Relaxed structures from a DFT study of the reaction In (adatom) + Si (top layer) → In (top layer) + Si (adatom) (incorporation of an adatom) on clean Si(001)-2×1, strained by +1.5% in its plane

They can include metastable forms and reference structures, such as a clean host or a free molecule. Learned potentials proposed many of the starting structures, and made any amorphous part.

A slab (H32InSi112, net moment 1 μB), relaxed in r2SCAN+rVV10 with the first 64 atoms held:
145
Lattice="15.6054 0 0 0 15.6054 0 0 0 25" pbc="T T F"
H 1.951 0.807 6
H 5.852 0.807 6
H 9.753 0.807 6
H 13.655 0.807 6
H 1.951 3.094 6
H 5.852 3.094 6
H 9.753 3.094 6
H 13.655 3.094 6
H 1.951 4.708 6
H 5.852 4.708 6
H 9.753 4.708 6
H 13.655 4.708 6
H 1.951 6.996 6
H 5.852 6.996 6
H 9.753 6.996 6
H 13.655 6.996 6
H 1.951 8.61 6
H 5.852 8.61 6
H 9.753 8.61 6
H 13.655 8.61 6
H 1.951 10.897 6
H 5.852 10.897 6
H 9.753 10.897 6
H 13.655 10.897 6
H 1.951 12.511 6
H 5.852 12.511 6
H 9.753 12.511 6
H 13.655 12.511 6
H 1.951 14.798 6
H 5.852 14.798 6
H 9.753 14.798 6
H 13.655 14.798 6
Si 1.951 1.951 6.955
Si 5.852 1.951 6.955
Si 9.753 1.951 6.955
Si 13.655 1.951 6.955
Si 1.951 5.852 6.955
Si 5.852 5.852 6.955
Si 9.753 5.852 6.955
Si 13.655 5.852 6.955
Si 1.951 9.753 6.955
Si 5.852 9.753 6.955
Si 9.753 9.753 6.955
Si 13.655 9.753 6.955
Si 1.951 13.655 6.955
Si 5.852 13.655 6.955
Si 9.753 13.655 6.955
Si 13.655 13.655 6.955
Si 0 1.951 8.3
Si 3.901 1.951 8.3
Si 7.803 1.951 8.3
Si 11.704 1.951 8.3
Si 0 5.852 8.3
Si 3.901 5.852 8.3
Si 7.803 5.852 8.3
Si 11.704 5.852 8.3
Si 0 9.753 8.3
Si 3.901 9.753 8.3
Si 7.803 9.753 8.3
Si 11.704 9.753 8.3
Si 0 13.655 8.3
Si 3.901 13.655 8.3
Si 7.803 13.655 8.3
Si 11.704 13.655 8.3
Si 3.961 0 9.636
Si 7.789 0 9.642
Si 11.764 0 9.64
Si 15.585 0 9.646
Si 3.909 3.899 9.639
Si 7.757 3.899 9.632
Si 3.951 7.803 9.632
Si 7.795 7.803 9.638
Si 11.769 7.803 9.643
Si 15.573 7.803 9.642
Si 3.91 11.707 9.639
Si 7.757 11.707 9.632
Si 11.73 3.904 9.652
Si 15.542 3.905 9.651
Si 11.731 11.701 9.652
Si 15.543 11.701 9.652
Si 1.982 -0.001 10.876
Si 9.784 0 10.883
Si 1.919 3.899 10.896
Si 9.732 3.906 10.887
Si 1.964 7.802 10.869
Si 9.79 7.803 10.883
Si 1.92 11.704 10.897
Si 9.733 11.7 10.887
Si 5.878 0.001 11.077
Si 13.676 0 11.096
Si 5.831 3.874 11.051
Si 13.632 3.92 11.121
Si 5.875 7.803 11.056
Si 13.674 7.803 11.111
Si 5.832 11.733 11.051
Si 13.631 11.685 11.121
Si 1.953 1.942 12.194
Si 9.75 1.951 12.188
Si 1.915 5.865 12.18
Si 9.762 5.856 12.19
Si 1.915 9.738 12.181
Si 9.762 9.751 12.19
Si 1.954 13.661 12.193
Si 9.751 13.655 12.186
Si 5.876 5.828 12.411
Si 5.875 9.778 12.41
Si 5.851 1.943 12.475
Si 13.644 1.953 12.498
Si 13.644 5.878 12.544
Si 13.642 9.728 12.544
Si 5.852 13.663 12.475
Si 13.644 13.653 12.498
Si 7.915 5.753 13.646
Si 3.817 5.874 13.605
Si 3.816 9.732 13.604
Si 7.915 9.853 13.645
Si 3.794 1.828 13.713
Si 11.571 1.862 13.726
Si 0.113 2.038 13.718
Si 7.909 2.053 13.706
Si 0.114 13.568 13.717
Si 7.911 13.553 13.703
Si 11.57 13.744 13.725
Si 3.794 13.78 13.713
Si 0.152 5.816 13.751
Si 11.546 5.994 13.778
Si 11.545 9.612 13.778
Si 0.151 9.789 13.752
Si 1.012 0 14.448
Si 8.785 0.001 14.438
Si 2.908 3.87 14.417
Si 10.679 3.923 14.439
Si 2.907 11.737 14.416
Si 10.678 11.682 14.438
Si 8.501 7.803 14.692
Si 0.869 7.803 14.848
Si 3.324 7.803 14.893
Si 3.243 0.001 15.148
Si 11.008 0 15.121
Si 0.696 3.906 15.075
Si 8.436 3.921 15.093
Si 0.696 11.699 15.076
Si 8.436 11.685 15.092
Si 10.913 7.803 15.27
In 5.962 7.802 15.875

A slab (H32InSi112, net moment 1 μB), relaxed in r2SCAN+rVV10 with the first 64 atoms held:
145
Lattice="15.6054 0 0 0 15.6054 0 0 0 25" pbc="T T F"
H 1.951 0.807 6
H 5.852 0.807 6
H 9.753 0.807 6
H 13.655 0.807 6
H 1.951 3.094 6
H 5.852 3.094 6
H 9.753 3.094 6
H 13.655 3.094 6
H 1.951 4.708 6
H 5.852 4.708 6
H 9.753 4.708 6
H 13.655 4.708 6
H 1.951 6.996 6
H 5.852 6.996 6
H 9.753 6.996 6
H 13.655 6.996 6
H 1.951 8.61 6
H 5.852 8.61 6
H 9.753 8.61 6
H 13.655 8.61 6
H 1.951 10.897 6
H 5.852 10.897 6
H 9.753 10.897 6
H 13.655 10.897 6
H 1.951 12.511 6
H 5.852 12.511 6
H 9.753 12.511 6
H 13.655 12.511 6
H 1.951 14.798 6
H 5.852 14.798 6
H 9.753 14.798 6
H 13.655 14.798 6
Si 1.951 1.951 6.955
Si 5.852 1.951 6.955
Si 9.753 1.951 6.955
Si 13.655 1.951 6.955
Si 1.951 5.852 6.955
Si 5.852 5.852 6.955
Si 9.753 5.852 6.955
Si 13.655 5.852 6.955
Si 1.951 9.753 6.955
Si 5.852 9.753 6.955
Si 9.753 9.753 6.955
Si 13.655 9.753 6.955
Si 1.951 13.655 6.955
Si 5.852 13.655 6.955
Si 9.753 13.655 6.955
Si 13.655 13.655 6.955
Si 0 1.951 8.3
Si 3.901 1.951 8.3
Si 7.803 1.951 8.3
Si 11.704 1.951 8.3
Si 0 5.852 8.3
Si 3.901 5.852 8.3
Si 7.803 5.852 8.3
Si 11.704 5.852 8.3
Si 0 9.753 8.3
Si 3.901 9.753 8.3
Si 7.803 9.753 8.3
Si 11.704 9.753 8.3
Si 0 13.655 8.3
Si 3.901 13.655 8.3
Si 7.803 13.655 8.3
Si 11.704 13.655 8.3
Si 3.953 0.001 9.649
Si 7.783 0.001 9.647
Si 11.765 -0.001 9.638
Si 3.922 3.898 9.637
Si 7.746 3.898 9.63
Si 11.719 3.9 9.642
Si 15.551 3.897 9.639
Si 3.946 7.804 9.644
Si 7.786 7.806 9.639
Si 11.76 7.806 9.636
Si 15.58 7.808 9.638
Si 3.915 11.704 9.646
Si 7.744 11.705 9.636
Si 11.725 11.704 9.646
Si 15.557 11.702 9.649
Si 15.599 0.001 9.652
Si 1.981 0.003 10.918
Si 9.785 0.001 10.88
Si 1.93 3.872 10.881
Si 9.721 3.9 10.877
Si 1.958 7.816 10.889
Si 9.782 7.806 10.879
Si 1.93 11.701 10.908
Si 9.723 11.706 10.879
Si 5.874 0.004 11.094
Si 5.837 3.887 11.07
Si 13.629 3.895 11.08
Si 5.876 7.812 11.074
Si 13.672 7.813 11.08
Si 5.829 11.712 11.08
Si 13.634 11.705 11.093
Si 13.681 15.599 11.083
Si 1.899 5.84 12.13
Si 1.988 1.958 12.228
Si 9.751 1.952 12.188
Si 9.744 5.852 12.179
Si 1.946 9.743 12.22
Si 9.755 9.756 12.186
Si 1.957 13.65 12.208
Si 9.756 13.656 12.187
Si 5.868 5.848 12.436
Si 13.639 1.943 12.475
Si 5.847 1.955 12.495
Si 13.613 5.855 12.456
Si 5.869 9.763 12.472
Si 13.655 9.756 12.493
Si 5.855 13.655 12.486
Si 13.661 13.657 12.493
Si 3.757 5.84 13.535
Si 0.079 5.819 13.643
Si 11.58 1.849 13.719
Si 3.795 1.916 13.746
Si 0.101 1.963 13.695
Si 7.916 2.056 13.711
Si 7.91 5.75 13.705
Si 11.567 5.955 13.712
Si 3.816 9.706 13.708
Si 11.586 9.652 13.717
Si 0.112 9.877 13.736
Si 7.923 9.863 13.712
Si 0.122 13.553 13.728
Si 7.922 13.554 13.712
Si 3.799 13.764 13.729
Si 11.59 13.758 13.714
Si 8.798 0.004 14.438
Si 10.695 3.901 14.446
Si 8.788 7.805 14.435
Si 2.895 11.736 14.446
Si 10.706 11.706 14.44
Si 1.046 15.572 14.434
Si 0.924 7.82 14.455
Si 0.865 3.913 14.774
Si 3.216 3.937 14.836
Si 3.193 7.739 14.877
Si 3.261 0.021 15.113
Si 11.026 -0.001 15.13
Si 8.459 3.906 15.13
Si 11.017 7.803 15.127
Si 0.674 11.717 15.144
Si 8.478 11.708 15.13
In 4.34 5.8 16.64

A slab (H32InSi112, net moment 1 μB), relaxed in r2SCAN+rVV10 with the first 64 atoms held:
145
Lattice="15.6054 0 0 0 15.6054 0 0 0 25" pbc="T T F"
H 1.951 0.807 6
H 5.852 0.807 6
H 9.753 0.807 6
H 13.655 0.807 6
H 1.951 3.094 6
H 5.852 3.094 6
H 9.753 3.094 6
H 13.655 3.094 6
H 1.951 4.708 6
H 5.852 4.708 6
H 9.753 4.708 6
H 13.655 4.708 6
H 1.951 6.996 6
H 5.852 6.996 6
H 9.753 6.996 6
H 13.655 6.996 6
H 1.951 8.61 6
H 5.852 8.61 6
H 9.753 8.61 6
H 13.655 8.61 6
H 1.951 10.897 6
H 5.852 10.897 6
H 9.753 10.897 6
H 13.655 10.897 6
H 1.951 12.511 6
H 5.852 12.511 6
H 9.753 12.511 6
H 13.655 12.511 6
H 1.951 14.798 6
H 5.852 14.798 6
H 9.753 14.798 6
H 13.655 14.798 6
Si 1.951 1.951 6.955
Si 5.852 1.951 6.955
Si 9.753 1.951 6.955
Si 13.655 1.951 6.955
Si 1.951 5.852 6.955
Si 5.852 5.852 6.955
Si 9.753 5.852 6.955
Si 13.655 5.852 6.955
Si 1.951 9.753 6.955
Si 5.852 9.753 6.955
Si 9.753 9.753 6.955
Si 13.655 9.753 6.955
Si 1.951 13.655 6.955
Si 5.852 13.655 6.955
Si 9.753 13.655 6.955
Si 13.655 13.655 6.955
Si 0 1.951 8.3
Si 3.901 1.951 8.3
Si 7.803 1.951 8.3
Si 11.704 1.951 8.3
Si 0 5.852 8.3
Si 3.901 5.852 8.3
Si 7.803 5.852 8.3
Si 11.704 5.852 8.3
Si 0 9.753 8.3
Si 3.901 9.753 8.3
Si 7.803 9.753 8.3
Si 11.704 9.753 8.3
Si 0 13.655 8.3
Si 3.901 13.655 8.3
Si 7.803 13.655 8.3
Si 11.704 13.655 8.3
Si 3.96 0.001 9.637
Si 7.788 0 9.646
Si 15.583 0 9.647
Si 3.921 3.902 9.647
Si 7.75 3.903 9.648
Si 15.545 3.901 9.637
Si 3.958 7.798 9.63
Si 7.781 7.799 9.636
Si 11.758 7.798 9.639
Si 15.589 7.801 9.642
Si 3.919 11.707 9.639
Si 7.759 11.705 9.644
Si 11.732 11.71 9.637
Si 15.55 11.707 9.636
Si 11.712 3.902 9.65
Si 11.75 15.603 9.652
Si 1.98 0.002 10.878
Si 1.918 3.902 10.88
Si 9.723 3.907 10.912
Si 1.983 7.801 10.877
Si 9.773 7.777 10.879
Si 1.923 11.707 10.879
Si 9.749 11.72 10.886
Si 9.771 15.602 10.911
Si 5.875 0.007 11.082
Si 13.673 0 11.095
Si 5.83 3.905 11.095
Si 13.629 3.896 11.082
Si 5.867 7.787 11.07
Si 13.679 7.799 11.082
Si 5.829 11.713 11.075
Si 13.639 11.714 11.081
Si 9.812 9.745 12.124
Si 1.948 1.951 12.188
Si 9.745 1.95 12.206
Si 1.951 5.853 12.187
Si 9.715 5.861 12.222
Si 1.96 9.753 12.181
Si 9.763 13.644 12.222
Si 1.948 13.657 12.186
Si 5.835 9.747 12.436
Si 5.849 1.951 12.488
Si 13.65 1.954 12.491
Si 13.671 5.846 12.475
Si 5.855 5.854 12.497
Si 13.692 9.758 12.461
Si 5.837 13.664 12.475
Si 13.653 13.655 12.498
Si 7.952 9.744 13.53
Si 11.617 9.737 13.64
Si 3.781 1.852 13.714
Si 11.585 1.852 13.724
Si 0.114 2.054 13.716
Si 7.907 2.058 13.729
Si 0.123 5.748 13.72
Si 7.911 5.806 13.747
Si 11.602 5.867 13.691
Si 3.785 5.958 13.712
Si 3.794 9.65 13.706
Si 0.135 9.857 13.713
Si 0.119 13.553 13.716
Si 7.891 13.605 13.71
Si 3.781 13.768 13.713
Si 11.585 13.751 13.731
Si 0.997 0.002 14.441
Si 8.811 0.028 14.447
Si 2.904 3.906 14.441
Si 10.66 3.87 14.44
Si 1.008 7.802 14.446
Si 2.915 11.707 14.43
Si 10.842 11.711 14.598
Si 8.505 7.834 14.816
Si 10.852 7.82 14.764
Si 8.535 11.636 14.861
Si 3.225 0.007 15.135
Si 11.031 0.005 15.114
Si 0.676 3.899 15.134
Si 8.445 3.917 15.116
Si 3.243 7.807 15.133
Si 0.691 11.705 15.128
In 7.476 9.71 16.649

A slab (H32InSi112, net moment 1 μB), relaxed in r2SCAN+rVV10 with the first 64 atoms held:
145
Lattice="15.6054 0 0 0 15.6054 0 0 0 25" pbc="T T F"
H 1.951 0.807 6
H 5.852 0.807 6
H 9.753 0.807 6
H 13.655 0.807 6
H 1.951 3.094 6
H 5.852 3.094 6
H 9.753 3.094 6
H 13.655 3.094 6
H 1.951 4.708 6
H 5.852 4.708 6
H 9.753 4.708 6
H 13.655 4.708 6
H 1.951 6.996 6
H 5.852 6.996 6
H 9.753 6.996 6
H 13.655 6.996 6
H 1.951 8.61 6
H 5.852 8.61 6
H 9.753 8.61 6
H 13.655 8.61 6
H 1.951 10.897 6
H 5.852 10.897 6
H 9.753 10.897 6
H 13.655 10.897 6
H 1.951 12.511 6
H 5.852 12.511 6
H 9.753 12.511 6
H 13.655 12.511 6
H 1.951 14.798 6
H 5.852 14.798 6
H 9.753 14.798 6
H 13.655 14.798 6
Si 1.951 1.951 6.955
Si 5.852 1.951 6.955
Si 9.753 1.951 6.955
Si 13.655 1.951 6.955
Si 1.951 5.852 6.955
Si 5.852 5.852 6.955
Si 9.753 5.852 6.955
Si 13.655 5.852 6.955
Si 1.951 9.753 6.955
Si 5.852 9.753 6.955
Si 9.753 9.753 6.955
Si 13.655 9.753 6.955
Si 1.951 13.655 6.955
Si 5.852 13.655 6.955
Si 9.753 13.655 6.955
Si 13.655 13.655 6.955
Si 0 1.951 8.3
Si 3.901 1.951 8.3
Si 7.803 1.951 8.3
Si 11.704 1.951 8.3
Si 0 5.852 8.3
Si 3.901 5.852 8.3
Si 7.803 5.852 8.3
Si 11.704 5.852 8.3
Si 0 9.753 8.3
Si 3.901 9.753 8.3
Si 7.803 9.753 8.3
Si 11.704 9.753 8.3
Si 0 13.655 8.3
Si 3.901 13.655 8.3
Si 7.803 13.655 8.3
Si 11.704 13.655 8.3
Si 3.923 0 9.646
Si 11.718 0 9.647
Si 15.547 -0.001 9.637
Si 3.956 3.898 9.636
Si 7.775 3.896 9.636
Si 11.748 3.9 9.644
Si 15.588 3.898 9.639
Si 3.917 7.804 9.642
Si 7.749 7.808 9.639
Si 11.726 7.806 9.636
Si 15.549 7.807 9.63
Si 3.962 11.705 9.637
Si 11.757 11.702 9.649
Si 15.586 11.703 9.647
Si 7.756 0.003 9.652
Si 7.795 11.703 9.65
Si 9.736 0.003 10.911
Si 1.978 3.899 10.879
Si 9.757 3.885 10.887
Si 1.919 7.804 10.877
Si 9.735 7.829 10.879
Si 1.984 11.703 10.88
Si 9.783 11.699 10.913
Si 1.921 15.603 10.879
Si 5.833 0 11.095
Si 5.867 3.891 11.08
Si 13.678 3.892 11.075
Si 5.827 7.807 11.081
Si 13.64 7.818 11.07
Si 5.877 11.71 11.082
Si 13.677 11.701 11.095
Si 13.632 15.598 11.082
Si 9.697 5.862 12.124
Si 1.952 1.948 12.186
Si 9.743 1.962 12.222
Si 1.941 5.852 12.181
Si 9.792 9.744 12.222
Si 1.952 9.752 12.188
Si 1.954 13.654 12.188
Si 9.762 13.656 12.207
Si 13.672 5.858 12.436
Si 13.671 1.941 12.475
Si 5.853 1.95 12.497
Si 5.813 5.848 12.459
Si 5.835 9.76 12.474
Si 13.653 9.751 12.497
Si 5.856 13.652 12.491
Si 13.658 13.655 12.489
Si 11.557 5.861 13.53
Si 7.888 5.87 13.638
Si 0.121 1.837 13.714
Si 7.919 1.85 13.731
Si 11.615 2 13.709
Si 3.781 2.052 13.715
Si 3.765 5.748 13.712
Si 0.108 5.955 13.706
Si 0.117 9.647 13.712
Si 7.904 9.742 13.69
Si 11.597 9.801 13.746
Si 3.779 9.856 13.721
Si 11.6 13.547 13.729
Si 3.787 13.551 13.717
Si 0.12 13.754 13.715
Si 7.922 13.754 13.724
Si 0.985 3.898 14.432
Si 2.894 7.803 14.447
Si 1 11.699 14.439
Si 8.847 11.737 14.438
Si 2.904 15.602 14.441
Si 10.697 15.577 14.446
Si 8.673 3.893 14.577
Si 8.66 7.787 14.755
Si 11.006 7.772 14.815
Si 10.974 3.969 14.863
Si 3.21 3.9 15.127
Si 0.659 7.798 15.134
Si 3.227 11.706 15.136
Si 11.063 11.689 15.117
Si 0.676 15.598 15.136
Si 8.476 15.599 15.117
In 12.036 5.897 16.652

A slab (H32InSi112, net moment 1 μB), relaxed in r2SCAN+rVV10 with the first 64 atoms held:
145
Lattice="15.6054 0 0 0 15.6054 0 0 0 25" pbc="T T F"
H 1.951 0.807 6
H 5.852 0.807 6
H 9.753 0.807 6
H 13.655 0.807 6
H 1.951 3.094 6
H 5.852 3.094 6
H 9.753 3.094 6
H 13.655 3.094 6
H 1.951 4.708 6
H 5.852 4.708 6
H 9.753 4.708 6
H 13.655 4.708 6
H 1.951 6.996 6
H 5.852 6.996 6
H 9.753 6.996 6
H 13.655 6.996 6
H 1.951 8.61 6
H 5.852 8.61 6
H 9.753 8.61 6
H 13.655 8.61 6
H 1.951 10.897 6
H 5.852 10.897 6
H 9.753 10.897 6
H 13.655 10.897 6
H 1.951 12.511 6
H 5.852 12.511 6
H 9.753 12.511 6
H 13.655 12.511 6
H 1.951 14.798 6
H 5.852 14.798 6
H 9.753 14.798 6
H 13.655 14.798 6
Si 1.951 1.951 6.955
Si 5.852 1.951 6.955
Si 9.753 1.951 6.955
Si 13.655 1.951 6.955
Si 1.951 5.852 6.955
Si 5.852 5.852 6.955
Si 9.753 5.852 6.955
Si 13.655 5.852 6.955
Si 1.951 9.753 6.955
Si 5.852 9.753 6.955
Si 9.753 9.753 6.955
Si 13.655 9.753 6.955
Si 1.951 13.655 6.955
Si 5.852 13.655 6.955
Si 9.753 13.655 6.955
Si 13.655 13.655 6.955
Si 0 1.951 8.3
Si 3.901 1.951 8.3
Si 7.803 1.951 8.3
Si 11.704 1.951 8.3
Si 0 5.852 8.3
Si 3.901 5.852 8.3
Si 7.803 5.852 8.3
Si 11.704 5.852 8.3
Si 0 9.753 8.3
Si 3.901 9.753 8.3
Si 7.803 9.753 8.3
Si 11.704 9.753 8.3
Si 0 13.655 8.3
Si 3.901 13.655 8.3
Si 7.803 13.655 8.3
Si 11.704 13.655 8.3
Si 3.915 0 9.641
Si 7.743 0 9.636
Si 11.724 0 9.646
Si 15.545 0 9.64
Si 3.947 3.899 9.632
Si 7.794 3.899 9.639
Si 3.909 7.803 9.638
Si 7.754 7.803 9.632
Si 11.737 7.803 9.642
Si 15.541 7.803 9.643
Si 3.947 11.707 9.632
Si 7.794 11.707 9.639
Si 11.766 3.905 9.652
Si 15.578 3.904 9.652
Si 11.767 11.701 9.652
Si 15.579 11.701 9.652
Si 1.92 0 10.883
Si 9.722 0 10.877
Si 1.971 3.906 10.887
Si 9.783 3.9 10.897
Si 1.915 7.802 10.883
Si 9.741 7.803 10.869
Si 1.973 11.699 10.887
Si 9.784 11.706 10.897
Si 5.872 3.872 11.05
Si 5.872 11.732 11.05
Si 5.826 -0.001 11.077
Si 13.633 0 11.096
Si 13.678 3.92 11.122
Si 5.83 7.802 11.055
Si 13.636 7.802 11.111
Si 13.678 11.685 11.122
Si 9.749 1.943 12.194
Si 1.953 1.951 12.186
Si 1.943 5.855 12.19
Si 9.79 5.866 12.18
Si 1.943 9.75 12.19
Si 9.79 9.74 12.179
Si 1.954 13.655 12.188
Si 9.75 13.663 12.195
Si 5.829 5.826 12.409
Si 5.828 9.778 12.41
Si 5.852 1.942 12.475
Si 13.665 1.952 12.498
Si 13.667 5.878 12.544
Si 13.666 9.727 12.545
Si 5.852 13.662 12.475
Si 13.665 13.653 12.498
Si 3.79 5.752 13.645
Si 7.888 5.872 13.602
Si 7.888 9.733 13.602
Si 3.79 9.853 13.646
Si 7.91 1.825 13.713
Si 0.134 1.861 13.725
Si 11.59 2.037 13.717
Si 3.794 2.052 13.704
Si 3.795 13.553 13.706
Si 11.591 13.568 13.719
Si 0.133 13.743 13.726
Si 7.909 13.778 13.714
Si 11.552 5.817 13.753
Si 0.16 5.993 13.779
Si 0.159 9.612 13.779
Si 11.552 9.788 13.752
Si 2.919 -0.001 14.438
Si 10.69 -0.001 14.447
Si 1.026 3.923 14.438
Si 8.798 3.867 14.414
Si 1.025 11.682 14.44
Si 8.798 11.737 14.415
Si 3.203 7.802 14.69
Si 8.379 7.802 14.89
Si 10.834 7.803 14.852
Si 0.696 0 15.122
Si 8.459 -0.001 15.149
Si 3.269 3.92 15.092
Si 11.008 3.906 15.075
Si 3.269 11.684 15.093
Si 11.009 11.699 15.077
Si 0.793 7.802 15.269
In 5.738 7.805 15.868

A slab (H32InSi112, net moment 1 μB), relaxed in r2SCAN+rVV10 with the first 64 atoms held:
145
Lattice="15.6054 0 0 0 15.6054 0 0 0 25" pbc="T T F"
H 1.951 0.807 6
H 5.852 0.807 6
H 9.753 0.807 6
H 13.655 0.807 6
H 1.951 3.094 6
H 5.852 3.094 6
H 9.753 3.094 6
H 13.655 3.094 6
H 1.951 4.708 6
H 5.852 4.708 6
H 9.753 4.708 6
H 13.655 4.708 6
H 1.951 6.996 6
H 5.852 6.996 6
H 9.753 6.996 6
H 13.655 6.996 6
H 1.951 8.61 6
H 5.852 8.61 6
H 9.753 8.61 6
H 13.655 8.61 6
H 1.951 10.897 6
H 5.852 10.897 6
H 9.753 10.897 6
H 13.655 10.897 6
H 1.951 12.511 6
H 5.852 12.511 6
H 9.753 12.511 6
H 13.655 12.511 6
H 1.951 14.798 6
H 5.852 14.798 6
H 9.753 14.798 6
H 13.655 14.798 6
Si 1.951 1.951 6.955
Si 5.852 1.951 6.955
Si 9.753 1.951 6.955
Si 13.655 1.951 6.955
Si 1.951 5.852 6.955
Si 5.852 5.852 6.955
Si 9.753 5.852 6.955
Si 13.655 5.852 6.955
Si 1.951 9.753 6.955
Si 5.852 9.753 6.955
Si 9.753 9.753 6.955
Si 13.655 9.753 6.955
Si 1.951 13.655 6.955
Si 5.852 13.655 6.955
Si 9.753 13.655 6.955
Si 13.655 13.655 6.955
Si 0 1.951 8.3
Si 3.901 1.951 8.3
Si 7.803 1.951 8.3
Si 11.704 1.951 8.3
Si 0 5.852 8.3
Si 3.901 5.852 8.3
Si 7.803 5.852 8.3
Si 11.704 5.852 8.3
Si 0 9.753 8.3
Si 3.901 9.753 8.3
Si 7.803 9.753 8.3
Si 11.704 9.753 8.3
Si 0 13.655 8.3
Si 3.901 13.655 8.3
Si 7.803 13.655 8.3
Si 11.704 13.655 8.3
Si 3.947 0.003 9.632
Si 7.794 0.003 9.639
Si 3.915 3.901 9.641
Si 7.743 3.901 9.636
Si 11.724 3.901 9.646
Si 15.545 3.901 9.64
Si 3.946 7.8 9.632
Si 7.794 7.8 9.639
Si 3.909 11.704 9.638
Si 7.754 11.704 9.632
Si 11.738 11.704 9.642
Si 15.541 11.704 9.643
Si 11.767 7.806 9.652
Si 15.578 7.806 9.652
Si 11.767 15.602 9.652
Si 15.579 15.602 9.652
Si 9.784 0.002 10.896
Si 1.92 3.901 10.883
Si 9.722 3.902 10.877
Si 1.971 7.807 10.887
Si 9.783 7.802 10.897
Si 1.915 11.704 10.883
Si 9.741 11.704 10.869
Si 1.972 15.601 10.887
Si 5.872 0.029 11.05
Si 5.872 7.773 11.049
Si 5.826 3.901 11.077
Si 13.634 3.901 11.096
Si 13.678 7.822 11.122
Si 5.829 11.704 11.055
Si 13.636 11.704 11.111
Si 13.678 15.586 11.123
Si 1.954 1.951 12.188
Si 9.75 1.959 12.195
Si 9.749 5.845 12.194
Si 1.953 5.852 12.186
Si 1.942 9.756 12.19
Si 9.791 9.768 12.18
Si 9.791 13.642 12.179
Si 1.942 13.651 12.19
Si 5.828 9.727 12.408
Si 5.828 13.68 12.409
Si 13.666 1.949 12.498
Si 5.852 1.958 12.474
Si 5.852 5.844 12.475
Si 13.666 5.853 12.499
Si 13.668 9.779 12.545
Si 13.666 13.628 12.546
Si 3.79 9.653 13.644
Si 7.888 9.773 13.601
Si 7.888 13.636 13.601
Si 3.789 13.754 13.645
Si 3.795 1.849 13.706
Si 11.591 1.864 13.718
Si 0.133 2.039 13.726
Si 7.909 2.074 13.713
Si 7.909 5.727 13.713
Si 0.134 5.763 13.725
Si 11.59 5.938 13.717
Si 3.794 5.953 13.704
Si 11.552 9.72 13.753
Si 0.16 9.895 13.779
Si 0.16 13.513 13.78
Si 11.551 13.688 13.752
Si 8.797 0.033 14.415
Si 2.919 3.9 14.439
Si 10.691 3.901 14.447
Si 1.027 7.824 14.439
Si 8.797 7.769 14.415
Si 1.025 15.583 14.44
Si 3.203 11.704 14.69
Si 8.377 11.704 14.887
Si 10.834 11.704 14.855
Si 0.696 3.901 15.122
Si 8.459 3.901 15.148
Si 3.269 7.822 15.092
Si 11.008 7.807 15.074
Si 3.269 15.585 15.093
Si 11.008 15.6 15.075
Si 0.793 11.703 15.272
In 5.736 11.705 15.868
